Relaxed structures from a DFT study of As on Ga's site in InGaAs2 (P-4m2)

They can include metastable forms and reference structures, such as a clean host or a free molecule. Learned potentials proposed many of the starting structures, and made any amorphous part.

A periodic cell (129 As, 63 Ga and 64 In atoms), relaxed in HSE06:
256
Lattice="-16.6389 0 11.8529 16.6389 0 11.8529 0 16.6389 -11.8529" pbc="T T T"
As -0.003 14.551 -10.256
As 2.079 16.52 -7.474
As -2.089 16.637 -7.525
In 0 8.316 -5.925
In -4.161 12.479 -5.927
In -0.003 12.475 -5.925
In -4.167 16.637 -5.927
In -0.021 16.625 -5.914
In 4.179 16.625 -5.914
As -0.001 6.239 -4.328
As -4.161 10.399 -4.332
As -0.002 10.396 -4.33
As 4.161 10.396 -4.33
As -0.008 14.548 -4.321
As 4.166 14.548 -4.322
As -8.316 14.555 -4.337
As -4.161 14.558 -4.332
As 8.319 14.558 -4.332
Ga 2.079 6.241 -2.96
Ga -6.24 10.4 -2.964
Ga -2.082 10.398 -2.963
Ga 2.079 10.399 -2.963
Ga 6.241 10.398 -2.963
Ga -6.239 14.557 -2.965
Ga -2.085 14.552 -2.957
Ga 2.079 14.557 -2.963
Ga 6.244 14.552 -2.957
Ga 10.397 14.557 -2.965
As -2.082 8.32 -1.595
As 2.079 8.321 -1.593
As -6.24 12.479 -1.595
As -2.085 12.475 -1.591
As 2.079 12.479 -1.594
As 6.244 12.475 -1.591
As -10.388 16.632 -1.606
In -0.015 4.18 -0.014
In -8.318 8.322 0.003
In -4.161 8.321 -0.001
In -0.003 8.326 -0.001
In 4.161 8.326 -0.001
In 8.32 8.321 -0.001
In -8.319 12.478 -0.001
In -4.163 12.477 0.003
In -0.002 12.482 -0.001
In 4.161 12.482 -0.001
In 8.321 12.477 0.003
In 12.478 12.478 -0.001
In -12.465 16.619 -0.014
In -8.315 16.637 -0.003
In 12.473 16.637 -0.003
As -0.12 2.08 1.546
As -4.205 2.08 1.589
As -8.322 6.239 1.594
As -4.164 6.241 1.594
As -0.003 6.248 1.597
As 4.162 6.248 1.597
As 8.322 6.241 1.593
As -12.48 10.394 1.595
As -8.32 10.401 1.597
As -4.161 10.398 1.597
As 0 10.405 1.595
As 4.159 10.405 1.595
As 8.319 10.398 1.597
As 12.478 10.401 1.597
As -12.477 14.551 1.597
As -8.317 14.559 1.593
As -4.158 14.56 1.594
As 0 14.562 1.593
As 4.159 14.563 1.593
As 8.317 14.56 1.594
As 12.475 14.559 1.594
Ga -2.147 2.08 2.967
As 2.079 2.08 2.963
Ga -6.243 6.239 2.963
Ga -2.086 6.245 2.963
Ga 6.245 6.245 2.963
Ga 2.079 6.306 2.959
Ga -10.401 10.396 2.963
Ga -6.24 10.4 2.963
Ga -2.079 10.403 2.963
Ga 2.079 10.43 2.964
Ga 6.238 10.403 2.963
Ga 10.399 10.4 2.963
Ga -14.56 14.494 2.958
Ga -10.394 14.554 2.963
Ga -6.237 14.56 2.962
Ga -2.078 14.561 2.963
Ga 2.079 14.572 2.962
Ga 6.237 14.561 2.963
Ga 10.395 14.56 2.963
Ga 14.553 14.554 2.963
As -6.246 4.16 4.331
As -2.089 4.163 4.328
As 6.247 4.163 4.328
As -10.401 8.318 4.331
As -6.239 8.32 4.328
As -2.081 8.323 4.332
As 6.24 8.323 4.332
As 10.397 8.32 4.328
As 2.079 8.364 4.337
As -14.56 12.435 4.337
As -10.399 12.476 4.332
As -6.242 12.479 4.328
As -2.079 12.482 4.331
As 2.079 12.5 4.333
As 6.238 12.482 4.331
As 10.4 12.479 4.328
As 14.558 12.476 4.332
As -10.392 16.637 4.328
As 2.079 4.279 4.379
In -12.48 4.16 5.929
In -8.323 4.162 5.927
In -4.167 4.162 5.926
In -0.021 4.174 5.939
In 4.179 4.174 5.939
In 8.325 4.162 5.926
In 12.482 4.162 5.927
In -12.48 8.316 5.928
In -8.318 8.322 5.922
In -4.161 8.321 5.926
In -0.003 8.325 5.928
In 4.161 8.325 5.928
In 8.32 8.321 5.926
In 12.476 8.322 5.922
In -12.478 12.475 5.928
In -8.319 12.479 5.926
In -4.162 12.477 5.922
In 0 12.483 5.928
In 4.159 12.483 5.928
In 8.321 12.477 5.922
In -8.314 16.637 5.926
As -12.479 2.08 7.524
As -8.319 2.08 7.519
As -4.161 2.08 7.518
As 0.001 2.08 7.515
As 4.157 2.08 7.514
As 8.32 2.08 7.518
As 12.478 2.08 7.519
As -12.48 6.239 7.525
As -8.316 6.245 7.516
As -4.161 6.242 7.521
As 8.319 6.242 7.521
As 12.474 6.245 7.516
As -0.008 6.251 7.531
As 4.167 6.251 7.531
As -8.319 10.399 7.521
As -4.161 10.4 7.521
As -0.002 10.404 7.523
As 4.161 10.404 7.523
As 8.32 10.4 7.521
As -4.165 14.555 7.516
As -0.001 14.561 7.525
As 4.159 14.561 7.525
Ga -14.56 2.08 8.891
Ga -10.397 2.08 8.888
Ga -6.24 2.08 8.889
Ga -2.081 2.08 8.885
Ga 2.079 2.08 8.887
Ga 6.24 2.08 8.885
Ga 10.398 2.08 8.888
Ga 14.556 2.08 8.889
Ga -10.393 6.245 8.883
Ga -6.239 6.242 8.888
Ga -2.085 6.247 8.896
Ga 2.079 6.243 8.889
Ga 6.244 6.247 8.896
Ga 10.397 6.242 8.888
Ga 14.551 6.245 8.883
Ga -6.24 10.4 8.889
Ga -2.082 10.401 8.89
Ga 2.079 10.4 8.89
Ga 6.241 10.401 8.89
Ga -2.088 14.554 8.883
Ga 2.079 14.559 8.893
Ga 6.246 14.554 8.883
As -10.388 4.167 10.247
As 14.547 4.167 10.247
As -2.092 16.632 10.247
As -6.236 -0.001 10.255
As -2.079 0 10.253
As 2.079 0 10.254
As 6.238 0 10.253
As 10.395 -0.001 10.255
As -14.56 4.158 10.264
As -6.236 4.161 10.255
As -2.079 4.16 10.253
As 2.079 4.16 10.254
As 6.238 4.16 10.253
As 10.395 4.161 10.255
As -10.398 8.32 10.258
As -6.24 8.32 10.258
As -2.085 8.324 10.262
As 2.079 8.321 10.259
As 6.244 8.324 10.262
As 10.398 8.32 10.258
As -6.241 12.479 10.258
As -2.082 12.479 10.258
As 2.079 12.479 10.26
As 6.241 12.479 10.258
In -0.001 0.001 11.849
In 4.159 0.001 11.849
In -12.465 4.18 11.839
In -0.001 4.159 11.849
In 4.159 4.159 11.849
In -0.015 16.619 11.839
In -4.156 0 11.851
In 8.315 0 11.851
In -8.315 4.162 11.85
In -4.156 4.16 11.851
In 8.315 4.16 11.851
In 12.474 4.162 11.85
In -4.163 8.322 11.856
In -0.002 8.317 11.852
In 4.161 8.317 11.852
In -0.003 12.473 11.852
In 4.161 12.473 11.852
As -12.36 2.08 13.399
As -8.275 2.08 13.442
As -4.139 2.08 13.445
As 0.006 2.08 13.444
As 4.152 2.08 13.444
As 8.298 2.08 13.445
As -4.158 6.239 13.447
As 0 6.237 13.446
As 4.159 6.237 13.446
As 0 10.394 13.448
Ga -10.333 2.08 14.82
Ga -6.209 2.08 14.815
Ga -2.067 2.08 14.816
Ga 2.079 2.08 14.816
Ga 6.226 2.08 14.816
Ga 10.367 2.08 14.815
Ga -6.237 6.239 14.815
Ga -2.078 6.238 14.816
Ga 2.079 6.227 14.815
Ga 6.237 6.238 14.816
Ga -2.079 10.396 14.816
Ga 2.079 10.369 14.817
As -6.234 0 16.184
As -2.077 0.001 16.185
As 2.079 0.007 16.187
As 6.236 0.001 16.185
As 10.393 0 16.184
As -6.234 4.16 16.184
As -2.077 4.16 16.185
As 2.079 4.153 16.187
As 6.236 4.16 16.185
As -2.079 8.318 16.184
As 2.079 8.299 16.186
In -4.157 -0.002 17.78
In 0 0 17.782
In 4.158 0 17.782
In 8.316 -0.002 17.78
In 0 4.16 17.782
As -0.001 2.08 19.377
As 2.079 0.002 22.116

The perfect supercell (128 As, 64 Ga and 64 In atoms), relaxed in DD-r2SCAN (8% exact exchange):
256
Lattice="-16.578 0 11.8196 16.578 0 11.8196 0 16.578 -11.8196" pbc="T T T"
As -0.001 14.506 -10.225
Ga -2.073 14.506 -8.865
Ga 2.072 14.506 -8.864
In -0.001 8.289 -5.91
In -4.145 12.433 -5.91
In -0.001 12.434 -5.91
In 4.144 12.433 -5.91
As -0.001 6.217 -4.315
As -4.145 10.361 -4.315
As -0.001 10.361 -4.315
As 4.144 10.361 -4.315
As -8.29 14.506 -4.315
As -4.145 14.506 -4.315
As -0.001 14.506 -4.315
As 4.144 14.506 -4.315
As 8.288 14.506 -4.315
Ga -2.073 6.217 -2.955
Ga 2.072 6.217 -2.955
Ga -6.217 10.361 -2.955
Ga -2.073 10.361 -2.955
Ga 2.072 10.361 -2.955
Ga 6.216 10.361 -2.955
Ga -10.362 14.506 -2.955
Ga -6.217 14.506 -2.955
Ga -2.073 14.506 -2.955
Ga 2.072 14.506 -2.955
Ga 6.216 14.506 -2.955
Ga 10.361 14.506 -2.955
As -2.073 8.289 -1.594
As 2.072 8.289 -1.594
As -6.217 12.434 -1.594
As -2.073 12.433 -1.594
As 2.072 12.434 -1.594
As 6.216 12.433 -1.594
In -0.001 0 0
In -4.145 4.145 0
In 0 4.145 0
In 4.144 4.144 0
In -8.29 8.289 0
In -4.145 8.289 0
In 0 8.289 0
In 4.144 8.289 0
In 8.288 8.289 0
In -12.434 12.433 0
In -8.289 12.434 0
In -4.145 12.433 0
In 0 12.434 0
In 4.144 12.433 0
In 8.289 12.433 0
In 12.433 12.434 0
As -4.145 2.072 1.595
As -0.001 2.072 1.594
As 4.144 2.072 1.594
As -8.29 6.217 1.595
As -4.145 6.217 1.595
As -0.001 6.217 1.595
As 4.144 6.217 1.594
As 8.288 6.217 1.594
As -12.434 10.361 1.595
As -8.29 10.361 1.595
As -4.145 10.361 1.595
As -0.001 10.361 1.595
As 4.144 10.361 1.595
As 8.288 10.361 1.594
As 12.433 10.361 1.594
As -12.434 14.506 1.595
As -8.29 14.506 1.595
As -4.145 14.506 1.594
As -0.001 14.506 1.595
As 4.144 14.506 1.594
As 8.288 14.506 1.595
As 12.433 14.506 1.595
Ga -6.217 2.072 2.955
Ga -2.073 2.072 2.955
Ga 2.072 2.072 2.955
Ga 6.216 2.072 2.955
Ga -10.362 6.217 2.955
Ga -6.217 6.217 2.955
Ga -2.073 6.217 2.955
Ga 2.072 6.217 2.955
Ga 6.216 6.217 2.955
Ga 10.361 6.217 2.955
Ga -14.506 10.361 2.955
Ga -10.362 10.361 2.955
Ga -6.217 10.361 2.955
Ga -2.073 10.361 2.955
Ga 2.072 10.361 2.955
Ga 6.216 10.361 2.955
Ga 10.361 10.361 2.955
Ga 14.505 10.361 2.955
Ga -10.362 14.506 2.955
Ga -6.217 14.506 2.955
Ga -2.073 14.506 2.955
Ga 2.072 14.506 2.955
Ga 6.216 14.506 2.955
Ga 10.361 14.506 2.955
As -2.073 0 4.316
As 2.072 0 4.316
As -6.217 4.144 4.316
As -2.073 4.144 4.316
As 2.072 4.144 4.316
As 6.216 4.144 4.316
As -10.362 8.289 4.316
As -6.217 8.289 4.316
As -2.073 8.289 4.316
As 2.071 8.289 4.316
As 6.216 8.289 4.316
As 10.361 8.289 4.316
As -14.506 12.434 4.316
As -10.362 12.433 4.316
As -6.218 12.433 4.316
As -2.073 12.434 4.316
As 2.072 12.434 4.316
As 6.216 12.433 4.316
As 10.36 12.433 4.316
As 14.505 12.433 4.316
In -8.29 0 5.91
In -4.145 0 5.91
In -0.001 0 5.91
In 4.144 0 5.91
In 8.288 0 5.91
In -12.434 4.144 5.91
In -8.29 4.145 5.91
In -4.145 4.144 5.91
In -0.001 4.145 5.91
In 4.144 4.144 5.91
In 8.288 4.145 5.91
In 12.433 4.144 5.91
In -12.434 8.289 5.91
In -8.29 8.289 5.91
In -4.145 8.289 5.91
In -0.001 8.289 5.91
In 4.144 8.289 5.91
In 8.288 8.289 5.91
In 12.433 8.289 5.91
In -8.29 12.433 5.91
In -4.145 12.434 5.91
In -0.001 12.434 5.91
In 4.144 12.434 5.91
In 8.288 12.433 5.91
As -12.434 2.072 7.504
As -8.29 2.072 7.504
As -4.145 2.072 7.504
As -0.001 2.072 7.504
As 4.144 2.072 7.504
As 8.288 2.072 7.504
As 12.433 2.072 7.504
As -12.434 6.217 7.504
As -8.29 6.217 7.504
As -4.145 6.217 7.504
As -0.001 6.217 7.504
As 4.144 6.217 7.504
As 8.288 6.217 7.504
As 12.433 6.217 7.504
As -8.289 10.361 7.504
As -4.145 10.361 7.504
As -0.001 10.361 7.504
As 4.144 10.361 7.504
As 8.288 10.361 7.504
As -4.145 14.506 7.504
As -0.001 14.506 7.504
As 4.144 14.506 7.504
Ga -14.506 2.072 8.865
Ga -10.362 2.072 8.865
Ga -6.217 2.072 8.865
Ga -2.073 2.072 8.865
Ga 2.072 2.072 8.865
Ga 6.216 2.072 8.865
Ga 10.361 2.072 8.865
Ga 14.505 2.072 8.865
Ga -10.362 6.217 8.865
Ga -6.217 6.217 8.865
Ga -2.073 6.217 8.865
Ga 2.072 6.217 8.865
Ga 6.216 6.217 8.865
Ga 10.361 6.217 8.865
Ga -6.217 10.361 8.865
Ga -2.073 10.361 8.865
Ga 2.072 10.361 8.865
Ga 6.216 10.361 8.865
Ga -2.073 14.506 8.865
Ga 2.072 14.506 8.865
As -10.362 0 10.226
As -6.217 0 10.226
As -2.073 0 10.226
As 2.072 0 10.226
As 6.216 0 10.226
As 10.361 0 10.226
As -14.506 4.145 10.226
As -10.362 4.144 10.226
As -6.217 4.144 10.225
As -2.073 4.144 10.226
As 2.072 4.145 10.226
As 6.216 4.144 10.226
As 10.361 4.144 10.225
As 14.505 4.144 10.226
As -10.362 8.289 10.225
As -6.217 8.289 10.226
As -2.073 8.289 10.226
As 2.072 8.289 10.225
As 6.216 8.289 10.225
As 10.361 8.289 10.226
As -6.217 12.433 10.226
As -2.073 12.433 10.225
As 2.072 12.433 10.226
As 6.216 12.434 10.226
In -12.434 0 11.82
In -8.289 0 11.82
In -4.145 0 11.82
In -0.001 0 11.82
In 4.144 0 11.82
In 8.288 0 11.82
In 12.433 0 11.82
In -8.289 4.144 11.82
In -4.145 4.145 11.82
In -0.001 4.145 11.82
In 4.144 4.145 11.82
In 8.289 4.145 11.82
In -4.145 8.289 11.82
In 0 8.289 11.82
In 4.144 8.289 11.82
In -0.001 12.433 11.82
As -8.29 2.072 13.414
As -4.145 2.072 13.414
As 0 2.072 13.414
As 4.144 2.072 13.414
As 8.288 2.072 13.414
As -4.145 6.217 13.414
As -0.001 6.217 13.414
As 4.144 6.217 13.414
As -0.001 10.361 13.414
Ga -6.217 2.072 14.775
Ga -2.073 2.072 14.775
Ga 2.072 2.072 14.775
Ga 6.216 2.072 14.775
Ga -2.073 6.217 14.775
Ga 2.072 6.217 14.775
As -10.362 0 16.135
As -6.217 0 16.135
As -2.073 0 16.135
As 2.072 0 16.135
As 6.216 0 16.135
As 10.361 0 16.135
As -6.217 4.144 16.135
As -2.073 4.144 16.135
As 2.072 4.144 16.135
As 6.216 4.144 16.135
As -2.073 8.289 16.135
As 2.072 8.289 16.135
In -4.145 0 17.73
In -0.001 0 17.73
In 4.144 0 17.73
In 0 4.144 17.73
As -0.001 2.072 19.324
As -2.073 0 22.045
As 2.072 0 22.045

A periodic cell (129 As, 63 Ga and 64 In atoms, charge +2), relaxed in DD-r2SCAN (8% exact exchange):
256
Lattice="-16.578 0 11.8196 16.578 0 11.8196 0 16.578 -11.8196" pbc="T T T"
As -0.016 14.489 -10.233
As -2.089 16.562 -7.496
In -0.009 12.43 -5.915
In -4.17 16.575 -5.892
In 8.314 16.575 -5.892
As -0.003 6.22 -4.324
As -4.146 10.36 -4.315
As 0 10.364 -4.319
As 4.144 10.364 -4.319
As -8.294 14.51 -4.31
As -4.15 14.501 -4.311
As 0.009 14.505 -4.323
As 4.135 14.505 -4.323
As 8.294 14.501 -4.311
Ga -2.065 6.222 -2.954
Ga -6.217 10.361 -2.955
Ga -2.074 10.368 -2.96
Ga 2.072 10.373 -2.963
Ga 6.218 10.368 -2.96
Ga -2.077 14.513 -2.955
Ga 6.221 14.513 -2.956
Ga -6.224 14.504 -2.949
Ga 2.072 14.513 -2.948
Ga 10.368 14.504 -2.949
As -2.077 8.294 -1.598
As 2.072 8.298 -1.602
As -6.216 12.432 -1.594
As -2.069 12.439 -1.599
As 2.072 12.439 -1.597
As 6.213 12.439 -1.599
As -2.076 16.576 -1.585
As 2.072 16.576 -1.581
As 6.22 16.576 -1.585
In -4.148 4.153 0.005
In 0.025 4.203 -0.036
In 4.119 4.203 -0.036
In -4.148 8.297 -0.002
In -0.003 8.314 -0.017
In 4.147 8.314 -0.017
In 8.292 8.297 -0.002
In -8.286 12.425 -0.002
In -4.143 12.437 -0.004
In 0 12.44 -0.002
In 4.144 12.44 -0.002
In 8.287 12.437 -0.004
In -12.459 16.519 -0.036
In -8.286 16.57 0.005
In -4.151 16.576 0.007
In 8.295 16.576 0.007
In 12.43 16.57 0.005
As -4.125 2.072 1.591
As 0 2.072 1.58
As 4.144 2.072 1.58
As -8.289 6.219 1.596
As -4.151 6.223 1.594
As -0.016 6.233 1.587
As 4.16 6.233 1.587
As 8.295 6.223 1.594
As -12.432 10.357 1.594
As -8.288 10.357 1.592
As -4.146 10.365 1.592
As -0.002 10.365 1.594
As 4.146 10.365 1.594
As 8.29 10.365 1.592
As 12.432 10.357 1.592
As -12.418 14.489 1.587
As -8.283 14.499 1.594
As -4.145 14.504 1.596
As -0.001 14.504 1.597
As 4.145 14.504 1.597
As 8.289 14.504 1.596
As 12.427 14.499 1.594
Ga 2.072 6.254 2.884
Ga 2.072 10.356 2.945
Ga -14.506 14.468 2.884
Ga -6.212 2.072 2.965
Ga -2.11 2.072 3.026
As 2.072 2.072 2.955
Ga 6.254 2.072 3.026
Ga -10.36 6.218 2.955
Ga -6.223 6.222 2.96
Ga -2.091 6.235 2.955
Ga 6.235 6.235 2.955
Ga 10.367 6.222 2.96
Ga -10.356 10.355 2.951
Ga -6.217 10.361 2.955
Ga -2.078 10.367 2.951
Ga 6.222 10.367 2.951
Ga 10.361 10.361 2.955
Ga -10.343 14.487 2.955
Ga -6.211 14.5 2.96
Ga -2.074 14.504 2.955
Ga 2.072 14.499 2.953
Ga 6.218 14.504 2.955
Ga 10.355 14.5 2.96
Ga 14.487 14.487 2.955
As 2.072 0 4.331
As -6.221 4.147 4.316
As 2.072 4.144 4.331
As -2.089 4.16 4.324
As 6.233 4.16 4.324
As -10.359 8.289 4.315
As -6.221 8.29 4.319
As -2.079 8.295 4.316
As 2.072 8.269 4.319
As 6.223 8.295 4.316
As 10.365 8.29 4.319
As -10.355 12.427 4.316
As -6.213 12.432 4.319
As -2.075 12.433 4.315
As 2.072 12.423 4.314
As 6.219 12.433 4.315
As 10.357 12.432 4.318
As 14.499 12.427 4.316
As -14.506 12.453 4.319
As -10.345 16.562 4.324
As -6.213 16.576 4.316
As 2.072 16.574 4.311
As 10.357 16.576 4.316
In -8.295 0 5.912
In -0.059 0.025 5.946
In 4.203 0.025 5.946
In -8.295 4.145 5.912
In -4.17 4.148 5.928
In -0.059 4.119 5.946
In 4.203 4.119 5.946
In 8.314 4.148 5.928
In 12.439 4.144 5.912
In -12.432 8.295 5.903
In -8.293 8.287 5.914
In -4.153 8.292 5.912
In -0.009 8.292 5.905
In 4.152 8.292 5.905
In 8.297 8.292 5.912
In 12.437 8.287 5.914
In 16.576 8.295 5.903
In -12.425 12.43 5.905
In -8.281 12.43 5.912
In -4.141 12.435 5.914
In -0.002 12.427 5.903
In 4.146 12.427 5.903
In 8.285 12.435 5.914
In 12.425 12.43 5.912
In 0 16.574 5.9
In 4.144 16.574 5.9
As -12.431 2.072 7.491
As -8.295 2.072 7.507
As -4.154 2.072 7.513
As -0.006 2.072 7.543
As 4.15 2.072 7.543
As 8.298 2.072 7.513
As 12.439 2.072 7.507
As -12.431 6.22 7.496
As -8.294 6.213 7.51
As -4.15 6.222 7.509
As 0.009 6.218 7.497
As 4.135 6.218 7.497
As 8.294 6.222 7.509
As 12.438 6.213 7.51
As -8.288 10.36 7.505
As -4.146 10.362 7.505
As 0 10.358 7.501
As 4.144 10.358 7.501
As 8.29 10.362 7.505
As -4.14 14.51 7.51
As -0.003 14.502 7.496
As 4.147 14.502 7.496
Ga -14.506 6.242 8.839
Ga 2.072 14.481 8.839
Ga -10.369 2.072 8.858
Ga -6.229 2.072 8.873
Ga -2.098 2.072 8.891
Ga 2.072 2.072 8.9
Ga 6.242 2.072 8.891
Ga 10.373 2.072 8.873
Ga -10.369 6.222 8.866
Ga -6.224 6.218 8.871
Ga -2.077 6.209 8.864
Ga 2.072 6.209 8.872
Ga 6.221 6.209 8.864
Ga 10.368 6.218 8.87
Ga 2.072 10.349 8.857
Ga -6.217 10.361 8.865
Ga -2.074 10.354 8.859
Ga 6.218 10.354 8.859
Ga -2.065 14.501 8.866
Ga 6.209 14.501 8.866
As -10.361 0.009 10.233
As -6.22 0 10.229
As 10.364 0 10.229
As -10.361 4.135 10.233
As -6.22 4.145 10.229
As -2.076 4.147 10.234
As 2.072 4.147 10.238
As 6.22 4.147 10.234
As 10.364 4.145 10.229
As 14.505 4.135 10.233
As -14.506 4.15 10.187
As -10.357 8.294 10.221
As -6.216 8.29 10.225
As -2.069 8.284 10.22
As 2.072 8.284 10.223
As 6.213 8.284 10.22
As 10.36 8.29 10.225
As -6.218 12.432 10.225
As -2.077 12.428 10.221
As 2.072 12.425 10.217
As 6.221 12.429 10.221
As 2.072 16.572 10.187
In -0.004 0 11.83
In 4.148 0 11.83
In -4.151 4.146 11.827
In -0.004 4.144 11.83
In 4.148 4.144 11.83
In 8.295 4.146 11.827
In -8.286 4.153 11.825
In -4.143 8.285 11.816
In 0 8.283 11.818
In 4.144 8.283 11.818
In 8.287 8.285 11.816
In -4.148 12.425 11.818
In -0.003 12.408 11.802
In 4.147 12.408 11.802
In 0.025 16.519 11.784
As -8.309 2.072 13.411
As -4.155 2.072 13.416
As -0.004 2.072 13.419
As 4.148 2.072 13.419
As 8.299 2.072 13.416
As -4.145 6.219 13.415
As -0.001 6.219 13.417
As 4.145 6.219 13.417
As -0.002 10.357 13.414
Ga -6.222 2.072 14.785
Ga -2.079 2.072 14.777
Ga 2.072 2.072 14.775
Ga 6.223 2.072 14.777
Ga -2.074 6.218 14.775
Ga 2.072 6.223 14.773
Ga -2.078 10.355 14.77
Ga 2.072 10.366 14.765
As -2.075 -0.001 16.133
As 6.218 -0.001 16.133
As -6.213 4.147 16.136
As -2.075 4.145 16.133
As 2.072 4.148 16.131
As 6.218 4.145 16.133
As -2.075 8.289 16.134
As 2.072 8.299 16.134
In -4.139 0 17.732
In 0 4.149 17.719
In 4.144 4.149 17.719
As -0.003 2.072 19.311
Ga 2.072 2.072 20.649
Ga -2.065 2.072 20.678
As -2.073 0.01 22.053
